Relaxed surfaces of TiV7C8 (Fm-3m)

Miller indices refer to the conventional cell with roughly a = 8.3 Å. A slab's termination, or an adsorbate's site, needn't be the most stable one. Unless it was free, the lattice is the bulk crystal's, which may come from another functional.

A (100) slab (24 C, 3 Ti and 21 V atoms), relaxed in r2SCAN with the first 16 atoms held:
48
Lattice="5.891 0 0 0 5.891 0 0 0 25.139" pbc="T T F"
C 2.946 0 11.541
V 1.473 1.473 11.541
V 4.418 1.473 11.541
C 0 2.946 11.541
C 2.946 2.946 11.516
V 1.473 4.418 11.541
V 4.418 4.418 11.541
C 0 0 11.566
V 0 0 13.623
V 2.946 0 13.623
C 1.455 1.455 13.623
C 4.436 1.455 13.623
V 0 2.946 13.623
Ti 2.946 2.946 13.623
C 1.455 4.436 13.623
C 4.436 4.436 13.623
C 0 0 7.329
C 2.946 0 7.336
C 0 2.946 7.336
C 2.946 2.946 7.339
V 1.478 1.478 7.514
V 4.413 1.478 7.514
V 1.478 4.413 7.514
V 4.413 4.413 7.514
C 1.487 1.487 9.441
C 4.404 1.487 9.441
C 1.487 4.404 9.441
C 4.404 4.404 9.441
Ti 0 0 9.5
V 2.946 0 9.497
V 0 2.946 9.497
V 2.946 2.946 9.484
C 0 0 15.706
C 2.946 0 15.718
V 1.423 1.423 15.664
V 4.468 1.423 15.664
C 0 2.946 15.718
C 2.946 2.946 15.746
V 1.423 4.468 15.664
V 4.468 4.468 15.664
V 2.946 0 17.633
V 0 2.946 17.633
V 2.946 2.946 17.632
Ti 0 0 17.766
C 1.497 1.497 17.819
C 4.394 1.497 17.819
C 1.497 4.394 17.819
C 4.394 4.394 17.819
